Relaxed structures: monolayer ZrNCl on Zr(10-10)

The learned potential PET-MAD placed the sheet on the contact. DFT then relaxed the sheet and the contact's outer planes.

The sheet on a slab of the contact (Cl24N24Zr72), relaxed in r2SCAN+rVV10:
120
Lattice="-10.8109 0 0 3.6036 -12.4834 0 0 0 29.1454" pbc="T T F"
Zr 0.676 -11.703 6.956
Zr -5.18 -10.143 6.956
Zr -0.225 -8.582 6.956
Zr -6.081 -7.022 6.956
Zr -1.126 -5.462 6.956
Zr -6.982 -3.901 6.956
Zr -2.027 -2.341 6.956
Zr -7.883 -0.78 6.956
Zr -2.252 -10.923 7.869
Zr 2.703 -9.363 7.869
Zr -3.153 -7.802 7.869
Zr 1.802 -6.242 7.869
Zr -4.054 -4.681 7.869
Zr 0.901 -3.121 7.869
Zr -4.955 -1.56 7.869
Zr 0 0 7.869
Zr -4.73 -11.703 9.6
Zr 0.225 -10.143 9.6
Zr -5.631 -8.582 9.6
Zr -0.676 -7.022 9.6
Zr -6.532 -5.462 9.6
Zr -1.577 -3.901 9.6
Zr -7.433 -2.341 9.6
Zr -2.478 -0.78 9.6
Zr 3.153 -10.923 10.623
Zr -2.703 -9.363 10.623
Zr 2.252 -7.802 10.623
Zr -3.604 -6.242 10.623
Zr 1.351 -4.681 10.623
Zr -4.505 -3.121 10.623
Zr 0.45 -1.56 10.623
Zr -5.405 0 10.623
Zr 0.692 -11.709 12.294
Zr -5.177 -10.121 12.315
Zr -0.223 -8.596 12.305
Zr -6.093 -7.02 12.287
Zr -1.141 -5.494 12.347
Zr -6.987 -3.874 12.319
Zr -2.036 -2.377 12.341
Zr -7.87 -0.738 12.348
Zr -8.933 -6.194 13.301
Zr -9.897 -3.095 13.255
Zr -0.064 -0.063 13.278
Zr -2.197 -10.917 13.374
Zr 2.687 -9.359 13.374
Zr -3.179 -7.802 13.373
Zr -4.078 -4.7 13.365
Zr -4.974 -1.553 13.365
Cl -0.899 -12.415 15.578
Cl -2.577 -9.354 15.62
Cl -4.254 -6.303 15.59
Cl -5.985 -3.098 15.648
Cl 2.871 -12.456 15.806
Cl -6.254 -9.331 15.779
Cl 1.122 -9.306 15.773
Cl -7.99 -6.194 15.791
Cl -9.733 -3.088 15.83
Cl -2.57 -3.101 15.798
Cl -4.362 -12.455 15.852
Cl -0.73 -6.191 15.852
Zr -4.369 -10.382 17.751
Zr -0.727 -10.366 17.787
Zr 2.856 -10.346 17.769
Zr -6.151 -7.267 17.761
Zr -2.523 -7.226 17.775
Zr 1.047 -7.234 17.766
Zr -7.936 -4.138 17.783
Zr -4.334 -4.084 17.759
Zr -0.753 -4.141 17.763
Zr -9.729 -0.997 17.78
Zr -6.165 -0.981 17.751
Zr -2.528 -1.028 17.779
N -6.17 -11.402 18.138
N -2.539 -11.376 18.098
N 1.054 -11.424 18.092
N -7.962 -8.264 18.139
N -4.331 -8.283 18.064
N -0.748 -8.297 18.113
N -6.121 -5.172 18.066
N -2.567 -5.157 18.128
N 1.066 -5.15 18.14
N -7.933 -2.064 18.117
N -4.358 -2.001 18.108
N -0.724 -2.049 18.122
N -4.346 -10.358 19.87
N -0.739 -10.369 19.888
N 2.85 -10.364 19.893
N -6.134 -7.242 19.869
N -2.548 -7.244 19.884
N 1.052 -7.244 19.895
N -7.93 -4.132 19.888
N -4.353 -4.105 19.879
N -0.744 -4.128 19.891
N -9.74 -1.01 19.895
N -6.146 -0.986 19.879
N -2.536 -1.003 19.886
Zr -6.151 -11.401 20.324
Zr -2.553 -11.396 20.315
Zr 1.063 -11.407 20.324
Zr -7.954 -8.277 20.323
Zr -4.345 -8.286 20.305
Zr -0.743 -8.281 20.328
Zr -6.134 -5.165 20.311
Zr -2.55 -5.153 20.325
Zr 1.059 -5.164 20.327
Zr -7.937 -2.042 20.324
Zr -4.351 -2.026 20.32
Zr -0.735 -2.049 20.324
Cl -4.341 -12.435 22.128
Cl -0.741 -12.442 22.129
Cl 2.863 -12.446 22.132
Cl -6.141 -9.318 22.123
Cl -2.549 -9.323 22.126
Cl 1.053 -9.325 22.134
Cl -7.935 -6.207 22.128
Cl -4.349 -6.198 22.124
Cl -0.751 -6.205 22.134
Cl -9.741 -3.088 22.132
Cl -6.144 -3.074 22.129
Cl -2.548 -3.079 22.131

The sheet on a slab of the contact (Cl24N24Zr88), relaxed in r2SCAN+rVV10:
136
Lattice="-10.8109 0 0 3.6036 -12.4834 0 0 0 32.0285" pbc="T T F"
Zr -4.73 -11.703 7.044
Zr 0.225 -10.143 7.044
Zr -5.631 -8.582 7.044
Zr -0.676 -7.022 7.044
Zr -6.532 -5.462 7.044
Zr -1.577 -3.901 7.044
Zr -7.433 -2.341 7.044
Zr -2.478 -0.78 7.044
Zr 3.153 -10.923 7.909
Zr -2.703 -9.363 7.909
Zr 2.252 -7.802 7.909
Zr -3.604 -6.242 7.909
Zr 1.351 -4.681 7.909
Zr -4.505 -3.121 7.909
Zr 0.45 -1.56 7.909
Zr -5.405 0 7.909
Zr 0.676 -11.703 9.72
Zr -5.18 -10.143 9.72
Zr -0.225 -8.582 9.72
Zr -6.081 -7.022 9.72
Zr -1.126 -5.462 9.72
Zr -6.982 -3.901 9.72
Zr -2.027 -2.341 9.72
Zr -7.883 -0.78 9.72
Zr -2.252 -10.923 10.66
Zr 2.703 -9.363 10.66
Zr -3.153 -7.802 10.66
Zr 1.802 -6.242 10.66
Zr -4.054 -4.681 10.66
Zr 0.901 -3.121 10.66
Zr -4.955 -1.56 10.66
Zr 0 0 10.66
Zr -4.73 -11.703 12.49
Zr 0.225 -10.143 12.49
Zr -5.631 -8.582 12.49
Zr -0.676 -7.022 12.49
Zr -6.532 -5.462 12.49
Zr -1.577 -3.901 12.49
Zr -7.433 -2.341 12.49
Zr -2.478 -0.78 12.49
Zr 3.153 -10.923 13.436
Zr -2.703 -9.363 13.436
Zr 2.252 -7.802 13.436
Zr -3.604 -6.242 13.436
Zr 1.351 -4.681 13.436
Zr -4.505 -3.121 13.436
Zr 0.45 -1.56 13.436
Zr -5.405 0 13.436
Zr 0.696 -11.707 15.181
Zr -5.17 -10.111 15.213
Zr -0.219 -8.592 15.193
Zr -6.088 -7.017 15.176
Zr -1.14 -5.497 15.237
Zr -6.99 -3.873 15.193
Zr -2.041 -2.389 15.234
Zr -7.865 -0.725 15.239
Zr -9.88 -3.067 16.096
Zr -0.057 -0.071 16.114
Zr -2.184 -10.903 16.224
Zr 2.679 -9.351 16.224
Zr -3.166 -7.798 16.228
Zr -8.926 -6.204 16.165
Zr -4.09 -4.706 16.213
Zr -4.962 -1.545 16.208
Cl -0.817 -12.399 18.412
Cl -4.168 -6.289 18.448
Cl -2.488 -9.331 18.471
Cl -5.864 -3.11 18.451
Cl -6.148 -9.313 18.63
Cl 1.215 -9.29 18.62
Cl -7.902 -6.179 18.633
Cl -4.255 -12.436 18.692
Cl 2.967 -12.431 18.652
Cl -0.626 -6.169 18.688
Cl -9.631 -3.071 18.669
Cl -2.452 -3.074 18.659
Zr -4.271 -10.358 20.598
Zr -0.629 -10.348 20.634
Zr 2.957 -10.328 20.618
Zr -6.052 -7.249 20.606
Zr -2.423 -7.208 20.624
Zr 1.147 -7.214 20.616
Zr -7.838 -4.123 20.628
Zr -4.231 -4.066 20.606
Zr -0.652 -4.119 20.609
Zr -9.625 -0.979 20.625
Zr -6.063 -0.956 20.598
Zr -2.425 -1.011 20.622
N -2.441 -11.353 20.946
N 1.153 -11.406 20.935
N -4.231 -8.261 20.915
N -6.02 -5.152 20.907
N -4.26 -1.981 20.949
N -6.069 -11.385 20.983
N -0.646 -8.278 20.958
N -7.863 -8.245 20.984
N -2.465 -5.139 20.973
N 1.164 -5.129 20.987
N -7.827 -2.048 20.955
N -0.618 -2.026 20.969
N -0.638 -10.35 22.735
N -4.248 -10.337 22.718
N 2.95 -10.345 22.739
N -6.035 -7.223 22.715
N -2.446 -7.224 22.733
N 1.151 -7.224 22.743
N -7.828 -4.113 22.733
N -4.253 -4.084 22.723
N -0.644 -4.108 22.738
N -9.634 -0.991 22.74
N -6.046 -0.965 22.724
N -2.434 -0.986 22.73
Zr -6.05 -11.382 23.17
Zr -2.454 -11.374 23.163
Zr 1.163 -11.389 23.169
Zr -7.853 -8.258 23.17
Zr -4.245 -8.264 23.152
Zr -0.642 -8.262 23.176
Zr -6.033 -5.146 23.155
Zr -2.448 -5.133 23.172
Zr 1.159 -5.143 23.174
Zr -7.833 -2.023 23.168
Zr -4.249 -2.005 23.165
Zr -0.632 -2.029 23.17
Cl -4.239 -12.415 24.975
Cl -0.639 -12.424 24.975
Cl 2.965 -12.428 24.977
Cl -6.042 -9.298 24.97
Cl -2.448 -9.303 24.973
Cl 1.154 -9.306 24.981
Cl -7.834 -6.186 24.974
Cl -4.249 -6.176 24.97
Cl -0.65 -6.184 24.982
Cl -9.638 -3.068 24.977
Cl -6.043 -3.054 24.974
Cl -2.448 -3.059 24.976
